Relaxed structures from a DFT study of the perfect screw dislocation in GaSb (F-43m)

They can include metastable forms and reference structures, such as a clean host or a free molecule. Learned potentials proposed many of the starting structures, and made any amorphous part.

A clean dipole's atoms and cell (144 Ga and 144 Sb atoms), relaxed in r2SCAN:
288
Lattice="22.9233 -21.2411 2.1676 22.3236 21.2411 -2.1744 0 0 8.6746" pbc="T T T"
Sb 13.383 10.16 -1.021
Ga 30.964 11.104 -0.838
Sb 18.419 6.593 -0.653
Ga 28.458 7.558 -0.688
Sb 28.456 10.215 -0.659
Ga 15.889 11.017 -0.727
Sb 15.883 13.67 -0.654
Sb 25.954 6.661 -0.572
Ga 20.923 7.493 -0.569
Sb 20.917 10.149 -0.572
Ga 23.418 11.055 -0.547
Ga 18.383 14.556 -0.467
Ga 25.9 14.617 -0.474
Sb 23.402 13.71 -0.437
Sb 18.329 17.206 -0.228
Sb 25.832 17.27 -0.243
Ga 20.813 18.126 -0.158
Sb 2.157 -0.442 0.185
Ga 4.643 0.478 0.245
Ga 42.374 0.408 0.276
Ga 13.538 -3.101 0.417
Sb 39.888 -0.522 0.36
Sb 9.699 -0.426 0.427
Sb 4.601 3.128 0.469
Sb 33.779 -3.927 0.647
Ga 7.099 4.021 0.638
Ga 37.284 3.933 0.734
Sb 7.097 6.675 0.704
Ga 33.781 -6.591 0.91
Ga 34.764 0.43 0.878
Sb 37.274 6.596 0.868
Sb 34.763 3.087 0.973
Ga 9.602 7.544 0.969
Ga 12.116 11.063 1.095
Sb 12.14 3.088 1.188
Ga 32.226 7.544 1.191
Ga 11.157 -6.59 1.254
Ga 12.142 0.432 1.283
Sb 14.651 6.597 1.292
Sb 32.227 10.202 1.282
Ga 14.661 3.934 1.426
Sb 8.641 -7.474 1.476
Sb 11.155 -3.926 1.516
Ga 29.723 4.021 1.525
Sb 29.721 6.676 1.459
Ga 17.157 7.477 1.487
Sb 17.152 10.134 1.463
Ga 27.187 11.088 1.538
Sb 22.189 6.625 1.612
Ga 24.69 7.532 1.6
Sb 24.684 10.187 1.61
Ga 19.656 11.023 1.594
Ga 36.162 -3.102 1.746
Sb 32.322 -0.428 1.735
Sb 19.703 3.062 1.665
Sb 27.225 3.129 1.695
Ga 22.201 3.97 1.713
Sb 19.643 13.677 1.695
Sb 27.175 13.744 1.657
Sb 17.265 -0.521 1.801
Ga 22.137 14.586 1.753
Ga 5.99 -3.039 1.87
Ga 19.751 0.408 1.883
Ga 27.267 0.478 1.918
Sb 24.78 -0.442 1.981
Sb 22.077 17.238 1.976
Ga 24.562 18.159 1.974
Sb 22.376 -4.003 2.354
Ga 17.36 -3.143 2.367
Ga 24.862 -3.082 2.355
Sb 43.649 -0.476 2.396
Sb 5.91 -0.414 2.389
Ga 0.89 0.444 2.388
Sb 29.896 -3.938 2.542
Ga 22.501 -17.271 2.619
Sb 19.942 -7.565 2.638
Ga 22.437 -6.655 2.578
Sb 14.866 -4.032 2.591
Ga 32.381 -3.015 2.621
Ga 38.586 0.357 2.608
Ga 8.403 0.484 2.599
Sb 20.003 -18.18 2.669
Sb 22.488 -14.617 2.721
Ga 24.989 -13.71 2.731
Sb 24.983 -11.055 2.721
Ga 19.956 -10.218 2.739
Sb 27.474 -7.497 2.672
Ga 17.457 -13.764 2.846
Ga 27.486 -10.154 2.792
Ga 14.916 -6.682 2.834
Ga 29.979 -6.597 2.8
Sb 38.549 3.024 2.844
Sb 8.369 3.137 2.823
Sb 17.451 -11.107 2.871
Sb 36.094 -0.574 2.856
Sb 32.527 -11.039 3.047
Ga 36.011 7.5 3.086
Ga 12.416 -10.178 3.24
Sb 35.047 -7.519 3.157
Ga 33.483 3.99 3.219
Sb 10.872 6.648 3.191
Sb 12.424 -7.519 3.345
Ga 10.859 3.991 3.279
Sb 33.496 6.647 3.308
Sb 13.383 10.16 3.316
Ga 13.387 7.5 3.412
Ga 30.964 11.105 3.5
Sb 13.47 -0.573 3.643
Ga 28.458 7.558 3.649
Ga 15.889 11.017 3.611
Ga 37.539 -6.683 3.667
Ga 7.356 -6.596 3.703
Sb 15.925 3.025 3.654
Sb 30.993 3.138 3.677
Sb 18.419 6.593 3.684
Sb 28.457 10.215 3.678
Sb 15.883 13.67 3.683
Ga 18.427 3.934 3.796
Sb 25.954 6.661 3.765
Ga 20.923 7.493 3.769
Sb 20.917 10.149 3.766
Ga 23.418 11.055 3.79
Sb 37.49 -4.033 3.91
Ga 9.759 -3.014 3.878
Ga 15.963 0.358 3.89
Ga 31.027 0.485 3.901
Sb 23.468 3.096 3.904
Ga 25.963 4.007 3.857
Sb 23.402 13.71 3.9
Ga 18.383 14.556 3.87
Ga 25.9 14.617 3.864
Sb 7.274 -3.938 3.959
Ga 39.984 -3.144 4.132
Sb 21.026 -0.475 4.101
Sb 28.533 -0.414 4.112
Ga 23.514 0.444 4.115
Sb 18.329 17.206 4.109
Sb 25.832 17.27 4.094
Ga 20.813 18.126 4.179
Ga 21.112 -3.115 4.489
Sb 2.157 -0.442 4.522
Sb 18.628 -4.035 4.561
Sb 26.131 -3.971 4.572
Ga 28.613 -3.039 4.632
Ga 42.374 0.408 4.614
Ga 4.643 0.478 4.583
Sb 39.888 -0.522 4.697
Sb 23.767 -18.145 4.766
Ga 26.262 -17.234 4.811
Sb 23.701 -7.532 4.768
Ga 18.682 -6.685 4.8
Ga 26.199 -6.624 4.803
Ga 13.539 -3.1 4.754
Sb 9.698 -0.427 4.764
Sb 4.601 3.128 4.806
Ga 18.727 -17.308 4.875
Sb 26.253 -14.58 4.904
Ga 21.222 -13.748 4.901
Sb 21.216 -11.093 4.904
Ga 23.717 -10.186 4.878
Sb 18.719 -14.648 4.987
Ga 28.757 -13.684 5.018
Sb 28.755 -11.027 4.989
Sb 16.183 -7.571 4.988
Sb 31.264 -7.474 5.027
Sb 33.779 -3.927 4.984
Ga 7.099 4.021 4.975
Sb 7.097 6.675 5.041
Ga 16.189 -10.224 5.061
Ga 37.284 3.933 5.072
Ga 31.263 -10.137 5.166
Ga 33.781 -6.591 5.248
Ga 34.765 0.43 5.215
Sb 37.274 6.597 5.206
Sb 34.763 3.087 5.31
Ga 9.602 7.544 5.307
Sb 13.683 -11.082 5.356
Ga 12.116 11.063 5.432
Sb 12.14 3.088 5.525
Ga 32.226 7.544 5.529
Ga 11.158 -6.59 5.591
Ga 12.141 0.431 5.621
Sb 14.651 6.597 5.629
Sb 32.227 10.202 5.619
Sb 8.642 -7.474 5.813
Ga 14.661 3.934 5.763
Sb 29.721 6.675 5.796
Ga 17.157 7.477 5.825
Sb 17.152 10.134 5.8
Sb 11.156 -3.926 5.853
Ga 29.723 4.021 5.862
Sb 22.189 6.625 5.949
Ga 24.69 7.532 5.937
Sb 24.684 10.187 5.947
Ga 19.656 11.023 5.931
Ga 27.187 11.088 5.875
Sb 19.703 3.061 6.002
Sb 27.225 3.129 6.032
Sb 19.643 13.677 6.032
Sb 27.175 13.744 5.995
Ga 36.163 -3.102 6.084
Sb 17.265 -0.521 6.138
Sb 32.322 -0.427 6.073
Ga 22.201 3.97 6.05
Ga 22.137 14.586 6.091
Ga 5.991 -3.039 6.208
Ga 19.752 0.408 6.221
Sb 24.78 -0.442 6.318
Ga 27.267 0.478 6.256
Sb 22.077 17.238 6.314
Ga 24.562 18.159 6.311
Sb 22.376 -4.003 6.691
Ga 17.36 -3.143 6.704
Ga 24.862 -3.082 6.692
Sb 43.649 -0.476 6.734
Sb 5.91 -0.414 6.726
Ga 0.89 0.444 6.725
Ga 22.437 -6.655 6.915
Sb 14.866 -4.032 6.928
Sb 29.897 -3.938 6.88
Ga 38.586 0.357 6.946
Ga 8.403 0.485 6.936
Sb 20.003 -18.18 7.006
Ga 22.501 -17.271 6.957
Sb 19.943 -7.565 6.975
Sb 27.474 -7.497 7.01
Ga 32.382 -3.015 6.958
Sb 22.488 -14.617 7.058
Ga 24.989 -13.71 7.069
Sb 24.983 -11.055 7.059
Ga 19.956 -10.218 7.076
Ga 27.486 -10.154 7.13
Ga 29.979 -6.597 7.137
Ga 17.457 -13.764 7.184
Sb 17.452 -11.107 7.208
Ga 14.916 -6.682 7.171
Sb 36.094 -0.574 7.193
Sb 38.549 3.024 7.181
Sb 8.369 3.137 7.16
Sb 32.527 -11.039 7.384
Ga 36.011 7.5 7.423
Sb 35.047 -7.519 7.494
Sb 10.872 6.648 7.528
Ga 12.416 -10.178 7.577
Ga 10.859 3.991 7.616
Ga 33.483 3.99 7.557
Sb 33.496 6.647 7.645
Sb 12.424 -7.519 7.683
Ga 13.387 7.5 7.749
Ga 37.539 -6.683 8.005
Ga 7.356 -6.596 8.04
Sb 13.47 -0.574 7.981
Sb 15.925 3.025 7.991
Sb 30.993 3.137 8.014
Ga 18.427 3.934 8.133
Sb 37.49 -4.033 8.248
Ga 9.759 -3.013 8.216
Ga 15.963 0.357 8.227
Ga 31.027 0.484 8.238
Sb 23.468 3.096 8.241
Ga 25.963 4.007 8.195
Sb 7.274 -3.937 8.297
Sb 21.026 -0.475 8.438
Sb 28.533 -0.414 8.45
Ga 39.984 -3.144 8.47
Ga 23.514 0.444 8.452
Ga 21.112 -3.115 8.826
Sb 18.628 -4.035 8.898
Sb 26.131 -3.971 8.909
Ga 28.613 -3.039 8.969
Sb 23.767 -18.145 9.104
Ga 26.262 -17.234 9.149
Sb 23.701 -7.532 9.105
Ga 18.682 -6.684 9.137
Ga 26.199 -6.624 9.14
Ga 18.727 -17.308 9.213
Sb 26.253 -14.58 9.241
Ga 21.222 -13.749 9.239
Sb 21.216 -11.093 9.241
Ga 23.717 -10.186 9.216
Sb 18.719 -14.648 9.325
Sb 28.755 -11.027 9.326
Sb 16.183 -7.571 9.325
Ga 28.757 -13.684 9.355
Ga 16.189 -10.224 9.398
Sb 31.264 -7.474 9.364
Ga 31.263 -10.137 9.504
Sb 13.683 -11.081 9.693

A clean dipole's atoms and cell (144 Ga and 144 Sb atoms), relaxed in r2SCAN:
288
Lattice="22.9839 -21.2693 2.1671 22.3497 21.2693 -2.173 0 0 8.6746" pbc="T T T"
Ga 32.574 11.07 -1.059
Sb 14.977 10.105 -0.804
Sb 30.052 10.24 -0.82
Ga 14.97 7.449 -0.73
Sb 27.554 6.685 -0.608
Sb 22.518 10.193 -0.57
Ga 17.479 11.012 -0.642
Ga 25.021 11.103 -0.614
Sb 17.478 13.67 -0.603
Ga 27.517 14.673 -0.643
Sb 20.029 6.626 -0.545
Ga 22.529 7.536 -0.525
Sb 25.011 13.762 -0.548
Ga 19.977 14.579 -0.512
Ga 20.061 3.972 -0.389
Sb 19.951 17.235 -0.354
Ga 22.441 18.16 -0.326
Ga 44.063 0.436 0.022
Sb 22.36 20.809 -0.039
Ga 6.286 0.52 0.122
Sb 27.805 -3.957 0.423
Ga 15.262 -3.185 0.41
Ga 32.431 0.613 0.438
Sb 6.157 3.16 0.414
Ga 30.31 -3.043 0.532
Ga 38.93 3.904 0.463
Sb 36.433 2.964 0.647
Ga 8.67 3.979 0.662
Ga 12.774 -6.814 0.828
Sb 12.809 -4.191 0.751
Sb 8.677 6.652 0.787
Sb 32.89 -7.519 0.904
Ga 33.848 7.525 0.971
Sb 11.183 10.171 1.065
Sb 33.855 10.185 1.06
Sb 10.232 -7.541 1.209
Ga 11.181 7.507 1.159
Ga 35.383 -6.649 1.306
Sb 31.308 6.774 1.318
Ga 13.705 11.005 1.314
Sb 35.377 -3.966 1.403
Sb 13.763 3.014 1.44
Ga 31.32 4.157 1.401
Ga 28.8 11.116 1.398
Sb 16.246 6.59 1.488
Sb 18.744 10.146 1.545
Sb 26.289 10.228 1.539
Sb 28.799 13.781 1.475
Ga 7.622 -2.988 1.634
Ga 16.259 3.931 1.646
Ga 18.751 7.489 1.599
Ga 26.296 7.571 1.569
Ga 21.246 11.054 1.598
Ga 16.208 14.553 1.551
Ga 23.732 14.621 1.646
Sb 5.13 -3.934 1.712
Ga 37.901 -3.168 1.714
Sb 28.852 3.139 1.709
Sb 23.796 6.659 1.651
Sb 21.234 13.71 1.653
Sb 21.327 3.084 1.816
Ga 23.819 4.001 1.803
Sb 23.695 17.275 1.815
Sb 11.576 -0.595 1.893
Sb 37.751 -0.523 2.061
Sb 26.322 -0.431 2.144
Ga 14.007 0.403 2.083
Ga 21.421 0.437 2.132
Ga 28.773 0.471 2.055
Sb 18.936 -0.489 2.189
Ga 40.259 0.409 2.165
Ga 2.475 0.474 2.159
Sb 7.546 -0.356 2.287
Sb 21.642 -18.184 2.481
Ga 24.134 -17.26 2.495
Sb 24.011 -3.996 2.476
Ga 19.007 -3.141 2.462
Ga 26.501 -3.071 2.523
Sb 24.105 -14.605 2.643
Sb 21.549 -7.563 2.64
Ga 24.048 -6.65 2.646
Sb 16.516 -4.057 2.591
Sb 40.212 3.048 2.585
Ga 4.91 4.034 2.604
Ga 19.064 -13.79 2.692
Ga 26.607 -13.701 2.721
Sb 19.058 -11.13 2.748
Ga 21.561 -10.22 2.693
Ga 16.527 -6.711 2.741
Sb 16.559 -14.698 2.801
Sb 26.605 -11.041 2.752
Sb 29.111 -7.469 2.818
Sb 31.657 -3.93 2.83
Ga 11.471 -3.14 2.837
Ga 29.105 -10.124 2.899
Ga 35.139 3.93 2.945
Ga 14.025 -10.253 2.979
Sb 14.028 -7.602 2.995
Ga 31.635 -6.602 3.014
Ga 32.467 0.667 3.035
Sb 9.932 3.256 2.951
Sb 35.136 6.599 3.062
Ga 32.578 11.087 3.283
Ga 8.968 -6.606 3.446
Ga 9.802 0.671 3.427
Sb 12.468 6.606 3.396
Sb 36.692 -7.61 3.464
Sb 32.598 3.252 3.51
Ga 12.473 3.936 3.513
Sb 14.965 10.151 3.539
Sb 30.061 10.238 3.544
Sb 8.99 -3.933 3.63
Ga 34.139 -3.138 3.622
Ga 14.975 7.487 3.614
Ga 30.059 7.58 3.552
Sb 27.554 6.693 3.733
Ga 17.477 11.025 3.696
Ga 25.017 11.092 3.724
Sb 17.468 13.682 3.734
Ga 27.511 14.659 3.682
Sb 20.02 6.614 3.791
Ga 22.522 7.527 3.808
Sb 22.514 10.183 3.764
Sb 25.009 13.749 3.786
Ga 19.968 14.59 3.828
Sb 39.182 -4.06 3.868
Ga 3.834 -3.065 3.939
Sb 17.548 3.042 3.873
Ga 20.048 3.957 3.948
Ga 27.579 4.038 3.856
Ga 41.673 -3.143 3.996
Sb 25.087 3.123 3.991
Sb 19.938 17.247 3.988
Ga 22.428 18.168 4.017
Sb 30.212 -0.359 4.174
Sb 22.677 -0.458 4.328
Sb 41.602 -0.49 4.267
Sb 3.655 -0.427 4.317
Ga 17.594 0.405 4.294
Ga 44.088 0.435 4.325
Ga 25.142 0.475 4.302
Sb 22.331 20.816 4.324
Sb 15.084 -0.524 4.399
Ga 36.674 0.404 4.378
Ga 6.106 0.472 4.407
Sb 25.402 -18.148 4.637
Sb 20.269 -4.032 4.646
Ga 22.758 -3.107 4.617
Sb 34.244 -0.595 4.567
Ga 20.365 -17.31 4.683
Ga 15.234 -3.169 4.746
Sb 20.337 -14.652 4.84
Ga 22.839 -13.738 4.821
Sb 25.327 -7.51 4.84
Ga 20.295 -6.687 4.803
Sb 27.795 -3.933 4.755
Ga 30.288 -2.991 4.828
Sb 6.185 3.14 4.753
Ga 38.926 3.93 4.819
Sb 27.869 -14.581 4.895
Sb 22.83 -11.08 4.865
Ga 17.8 -10.252 4.934
Ga 25.335 -10.17 4.904
Sb 17.796 -7.595 4.895
Ga 27.831 -6.595 4.94
Ga 15.3 -13.811 5.017
Sb 36.43 3.014 5.02
Ga 30.374 -13.697 5.076
Sb 15.3 -11.157 5.095
Sb 30.375 -11.042 5.083
Sb 12.709 -3.967 5.057
Ga 8.653 4.158 5.062
Sb 8.641 6.775 5.144
Ga 12.717 -6.649 5.155
Ga 32.889 -10.196 5.344
Sb 32.898 -7.539 5.25
Ga 33.849 7.505 5.297
Sb 11.188 10.183 5.403
Sb 33.851 10.168 5.39
Ga 11.181 7.523 5.491
Sb 10.222 -7.517 5.56
Ga 35.441 -6.815 5.631
Sb 35.475 -4.192 5.707
Sb 31.344 6.652 5.672
Ga 13.703 11.021 5.69
Ga 28.783 11.138 5.732
Sb 13.766 2.966 5.81
Ga 31.337 3.979 5.798
Sb 16.243 6.571 5.819
Sb 28.78 13.79 5.816
Ga 7.644 -3.044 5.928
Ga 18.748 7.483 5.936
Ga 26.288 7.565 5.909
Sb 18.744 10.144 5.877
Sb 26.284 10.223 5.878
Ga 21.248 11.053 5.933
Ga 16.209 14.55 5.903
Sb 5.138 -3.955 6.035
Ga 37.929 -3.187 6.049
Ga 9.763 0.612 6.023
Sb 28.824 3.161 6.047
Ga 16.265 3.905 5.989
Sb 23.787 6.661 5.988
Sb 21.24 13.712 5.983
Ga 23.741 14.627 5.978
Sb 21.324 3.084 6.15
Ga 23.817 4.007 6.135
Sb 23.71 17.284 6.143
Ga 28.952 0.521 6.338
Sb 38.002 -0.538 6.426
Ga 21.396 0.435 6.436
Sb 18.927 -0.497 6.46
Sb 7.398 -0.425 6.507
Sb 26.454 -0.415 6.476
Ga 40.441 0.409 6.506
Ga 13.889 0.36 6.616
Ga 2.467 0.473 6.55
Sb 21.643 -18.187 6.813
Ga 24.135 -17.271 6.826
Sb 24.027 -3.984 6.822
Ga 18.995 -3.145 6.785
Sb 16.507 -4.067 6.91
Ga 26.521 -3.057 6.872
Sb 40.24 3.042 6.911
Ga 4.906 4.033 6.908
Sb 24.111 -14.614 6.977
Ga 19.068 -13.778 7.034
Ga 21.566 -10.211 7.035
Sb 21.557 -7.554 6.983
Ga 24.059 -6.641 6.987
Ga 26.611 -13.702 7.058
Sb 19.063 -11.119 7.09
Sb 26.601 -11.047 7.088
Sb 29.102 -7.499 7.146
Ga 16.524 -6.722 7.066
Sb 31.611 -3.947 7.133
Sb 16.564 -14.68 7.154
Ga 29.111 -10.161 7.226
Sb 9.926 3.084 7.173
Ga 14.017 -10.259 7.278
Sb 14.016 -7.601 7.265
Ga 31.61 -6.609 7.34
Ga 35.085 3.935 7.325
Ga 11.476 -3.264 7.369
Sb 35.114 6.603 7.409
Sb 11.55 -0.633 7.558
Sb 34.215 -0.635 7.577
Sb 12.447 6.598 7.726
Ga 8.944 -6.604 7.797
Ga 34.142 -3.268 7.765
Ga 12.417 3.931 7.81
Ga 30.048 7.593 7.838
Sb 36.685 -7.593 7.871
Sb 8.946 -3.943 8.003
Sb 32.594 3.086 7.963
Sb 39.175 -4.065 8.224
Sb 17.571 3.05 8.222
Ga 27.572 4.03 8.229
Ga 3.856 -3.062 8.266
Ga 41.663 -3.144 8.349
Sb 25.076 3.123 8.324
Ga 36.555 0.358 8.517
Sb 22.647 -0.455 8.641
Sb 30.064 -0.423 8.628
Ga 17.773 0.415 8.627
Ga 25.133 0.472 8.588
Sb 15.335 -0.535 8.708
Sb 41.594 -0.497 8.675
Sb 3.789 -0.419 8.661
Ga 22.744 -3.104 8.948
Sb 25.394 -18.144 8.981
Ga 20.378 -17.301 9.019
Sb 20.253 -4.025 8.978
Ga 20.283 -6.682 9.139
Sb 20.346 -14.648 9.175
Sb 27.872 -14.579 9.237
Ga 22.845 -13.738 9.154
Sb 22.834 -11.082 9.2
Ga 25.336 -10.174 9.242
Sb 17.782 -7.591 9.234
Sb 25.326 -7.518 9.179
Ga 17.789 -10.249 9.273
Ga 27.83 -6.613 9.275
Ga 15.28 -13.793 9.36
Sb 15.276 -11.126 9.432
Sb 30.372 -11.018 9.447
Ga 30.367 -13.668 9.464
Ga 32.896 -10.185 9.684

A clean dipole's atoms and cell (144 Ga and 144 Sb atoms), relaxed in r2SCAN:
288
Lattice="23.177 -21.2799 2.1672 22.1935 21.2799 -2.173 0 0 8.6746" pbc="T T T"
Sb 13.37 10.135 -0.962
Ga 28.482 7.627 -0.687
Ga 15.92 10.855 -0.731
Ga 31.006 11.21 -0.749
Sb 25.979 6.696 -0.6
Ga 20.919 7.482 -0.604
Sb 20.911 10.144 -0.555
Sb 28.486 10.294 -0.615
Sb 15.945 13.472 -0.638
Ga 23.409 11.075 -0.51
Ga 18.371 14.534 -0.386
Sb 23.371 13.735 -0.342
Ga 25.857 14.685 -0.344
Sb 18.38 17.192 -0.046
Sb 25.71 17.325 0.045
Ga 20.806 18.152 0.048
Sb 2.11 -0.424 0.368
Ga 4.601 0.497 0.424
Ga 42.433 0.387 0.473
Sb 11.711 -3.975 0.639
Sb 39.938 -0.549 0.613
Sb 9.554 -0.347 0.637
Sb 4.561 3.156 0.571
Ga 32.075 -2.756 0.721
Ga 7.041 4.106 0.739
Sb 7.04 6.751 0.725
Ga 37.326 3.934 0.849
Ga 12.062 0.481 0.901
Sb 37.33 6.593 0.91
Ga 9.562 7.59 0.882
Ga 11.384 -6.618 1.002
Sb 12.106 3.133 0.965
Ga 34.022 -6.628 1.142
Ga 34.782 0.52 1.217
Sb 34.8 3.162 1.181
Sb 14.64 6.582 1.249
Ga 12.078 11.029 1.161
Ga 14.633 3.92 1.301
Ga 32.249 7.588 1.287
Sb 34.245 -3.973 1.432
Sb 32.253 -0.234 1.443
Sb 32.243 10.247 1.365
Sb 19.701 3.022 1.545
Ga 29.736 4.091 1.472
Sb 29.73 6.741 1.466
Ga 17.158 7.428 1.458
Sb 17.158 10.081 1.491
Sb 8.838 -7.388 1.603
Sb 17.215 -0.584 1.572
Sb 27.248 3.157 1.593
Ga 22.204 3.96 1.611
Sb 22.199 6.622 1.568
Ga 24.702 7.555 1.575
Sb 24.696 10.217 1.637
Ga 19.651 11.004 1.623
Ga 27.195 11.166 1.582
Ga 19.726 0.359 1.7
Ga 27.289 0.497 1.696
Sb 24.802 -0.426 1.797
Sb 19.622 13.662 1.778
Sb 27.171 13.826 1.764
Ga 22.103 14.602 1.862
Sb 29.984 -3.875 1.986
Sb 22.479 -4.031 2.136
Ga 24.93 -3.073 2.092
Sb 21.987 17.249 2.198
Ga 24.438 18.207 2.241
Ga 17.42 -3.181 2.293
Ga 5.999 -3.01 2.378
Ga 22.595 -6.677 2.472
Sb 20.114 -7.617 2.557
Sb 27.663 -7.455 2.563
Ga 30.164 -6.495 2.608
Sb 43.736 -0.496 2.582
Sb 5.841 -0.364 2.607
Ga 0.848 0.457 2.567
Ga 22.705 -17.31 2.721
Sb 25.189 -11.061 2.696
Ga 20.144 -10.274 2.712
Ga 27.689 -10.115 2.743
Sb 20.204 -18.238 2.794
Sb 22.694 -14.651 2.764
Ga 25.196 -13.721 2.759
Sb 17.651 -11.196 2.843
Ga 8.326 0.52 2.812
Ga 41.094 3.899 2.816
Ga 17.654 -13.848 2.875
Ga 15.104 -6.859 2.919
Ga 12.786 -3.054 2.914
Ga 38.555 0.316 2.879
Sb 8.326 3.181 2.898
Sb 32.734 -11.032 2.969
Sb 38.574 3 2.971
Sb 13.296 -0.436 3.134
Ga 10.84 4.031 3.102
Sb 10.839 6.69 3.088
Ga 36.048 7.474 3.122
Ga 12.57 -10.251 3.177
Sb 12.568 -7.601 3.154
Sb 37.822 -4.236 3.196
Sb 15.137 -4.235 3.305
Sb 35.253 -7.601 3.35
Sb 35.982 -0.434 3.366
Ga 33.523 4.025 3.399
Sb 33.521 6.681 3.413
Ga 13.369 7.488 3.376
Sb 13.358 10.149 3.368
Sb 15.889 2.994 3.53
Ga 37.789 -6.86 3.583
Ga 35.472 -3.053 3.587
Ga 15.869 0.312 3.621
Sb 31.009 3.178 3.605
Sb 18.429 6.528 3.629
Ga 28.467 7.65 3.644
Ga 15.858 11.031 3.603
Ga 30.991 11.197 3.587
Ga 31.01 0.517 3.69
Ga 18.417 3.868 3.685
Sb 25.975 6.697 3.736
Ga 20.925 7.47 3.734
Sb 28.469 10.305 3.721
Sb 15.843 13.708 3.697
Sb 23.487 3.113 3.796
Ga 25.986 4.034 3.762
Sb 20.921 10.131 3.784
Ga 23.417 11.062 3.826
Ga 7.479 -6.495 3.894
Sb 21.047 -0.489 3.916
Sb 28.526 -0.367 3.896
Ga 23.532 0.459 3.936
Ga 18.348 14.555 3.949
Sb 23.379 13.717 3.994
Ga 25.862 14.671 3.988
Ga 28.684 -3.012 4.125
Ga 40.104 -3.183 4.207
Sb 18.167 17.205 4.232
Sb 26.203 -3.959 4.287
Ga 21.296 -3.123 4.284
Sb 18.871 -4.087 4.38
Sb 25.655 17.306 4.379
Ga 20.659 18.153 4.358
Sb 7.299 -3.874 4.515
Sb 23.863 -7.547 4.675
Ga 18.862 -6.745 4.72
Ga 26.351 -6.6 4.676
Sb 2.116 -0.426 4.708
Ga 23.901 -10.206 4.843
Ga 42.41 0.356 4.792
Ga 4.604 0.498 4.807
Sb 23.981 -18.168 4.874
Ga 26.479 -17.247 4.907
Sb 26.472 -14.583 4.934
Ga 21.411 -13.8 4.939
Sb 21.403 -11.138 4.89
Sb 28.973 -10.967 4.949
Sb 31.522 -7.385 4.9
Sb 39.899 -0.586 4.927
Sb 4.563 3.159 4.91
Sb 18.902 -14.71 5.043
Ga 28.963 -13.624 5.024
Sb 16.435 -7.81 4.973
Ga 7.051 4.095 5.029
Sb 7.048 6.747 5.037
Ga 16.409 -10.428 5.066
Ga 31.497 -10.065 5.08
Sb 11.56 -3.97 5.07
Sb 9.568 -0.233 5.058
Ga 37.319 3.923 5.202
Ga 9.567 7.596 5.214
Sb 13.859 -11.154 5.299
Ga 12.097 0.52 5.283
Sb 12.115 3.162 5.319
Sb 37.325 6.586 5.255
Ga 11.337 -6.623 5.361
Ga 34.07 -6.617 5.501
Sb 34.793 3.133 5.537
Ga 12.095 11.036 5.509
Ga 34.749 0.48 5.601
Ga 14.641 3.938 5.648
Sb 14.644 6.597 5.586
Ga 32.252 7.6 5.618
Sb 32.254 10.262 5.694
Ga 9.39 -2.755 5.781
Ga 29.728 4.111 5.763
Sb 29.73 6.758 5.777
Ga 17.164 7.437 5.755
Sb 17.161 10.09 5.756
Sb 8.809 -7.41 5.944
Sb 34.397 -3.975 5.863
Sb 17.253 -0.55 5.888
Sb 32.24 -0.348 5.864
Sb 19.712 3.04 5.889
Sb 27.248 3.16 5.93
Sb 22.2 6.623 5.912
Ga 24.7 7.549 5.916
Ga 19.651 11.014 5.946
Ga 27.182 11.142 5.931
Ga 19.748 0.386 6.033
Ga 22.213 3.966 5.953
Sb 24.686 10.206 5.982
Sb 24.796 -0.423 6.135
Ga 27.287 0.5 6.077
Sb 19.624 13.672 6.098
Sb 27.143 13.794 6.112
Sb 15.255 -4.26 6.242
Ga 22.108 14.609 6.185
Sb 29.866 -3.962 6.354
Ga 24.922 -3.072 6.427
Sb 22.457 -4.022 6.519
Ga 17.614 -3.142 6.474
Sb 21.965 17.258 6.486
Ga 24.43 18.208 6.577
Ga 5.912 -3.082 6.682
Ga 22.599 -6.671 6.821
Sb 20.115 -7.609 6.91
Sb 27.633 -7.486 6.9
Ga 32.17 -2.821 6.885
Sb 43.709 -0.488 6.919
Sb 5.886 -0.398 6.945
Ga 0.835 0.444 6.899
Sb 25.176 -11.078 7.027
Ga 30.132 -6.565 6.955
Sb 20.191 -18.261 7.115
Ga 22.694 -17.325 7.057
Sb 22.686 -14.665 7.098
Ga 25.187 -13.736 7.09
Ga 20.141 -10.267 7.062
Ga 27.671 -10.138 7.084
Ga 15.13 -6.814 7.066
Ga 13.031 -3.126 7.129
Ga 41.108 3.867 7.149
Ga 38.578 0.297 7.217
Ga 8.32 0.682 7.181
Sb 8.291 3.294 7.249
Ga 17.651 -13.846 7.255
Sb 17.651 -11.193 7.253
Sb 32.745 -11.021 7.308
Sb 38.588 2.983 7.309
Ga 10.832 4.052 7.445
Sb 10.838 6.702 7.427
Ga 12.587 -10.242 7.5
Sb 12.607 -7.589 7.459
Sb 13.348 -0.475 7.465
Ga 36.058 7.5 7.46
Sb 35.292 -7.59 7.717
Sb 36.032 -0.478 7.711
Ga 33.521 4.058 7.729
Sb 33.529 6.71 7.747
Ga 13.366 7.485 7.717
Sb 15.902 2.991 7.864
Sb 30.98 3.297 7.927
Ga 35.715 -3.128 8.048
Ga 15.895 0.302 7.957
Ga 31.007 0.684 7.995
Ga 18.416 3.898 8.022
Sb 18.413 6.569 7.967
Ga 37.815 -6.815 8.11
Sb 23.488 3.102 8.136
Ga 25.988 4.036 8.101
Ga 7.448 -6.564 8.224
Sb 28.572 -0.395 8.231
Ga 9.484 -2.821 8.292
Sb 21.029 -0.493 8.255
Ga 23.523 0.443 8.28
Ga 28.598 -3.08 8.494
Sb 26.146 -3.97 8.627
Ga 21.154 -3.13 8.649
Ga 40.299 -3.142 8.702
Sb 18.66 -4.075 8.777
Sb 7.181 -3.961 8.824
Sb 37.94 -4.26 8.934
Sb 23.87 -7.562 9.013
Ga 26.351 -6.603 9.019
Ga 18.841 -6.724 9.06
Sb 23.976 -18.177 9.21
Ga 26.476 -17.244 9.244
Sb 21.412 -11.147 9.224
Ga 23.908 -10.217 9.181
Sb 31.494 -7.416 9.234
Sb 26.464 -14.585 9.271
Ga 21.417 -13.808 9.274
Sb 28.964 -10.996 9.284
Sb 16.336 -7.568 9.312
Sb 18.923 -14.753 9.378
Ga 28.968 -13.659 9.358
Ga 16.352 -10.244 9.405
Ga 31.481 -10.09 9.418
Sb 13.852 -11.122 9.642
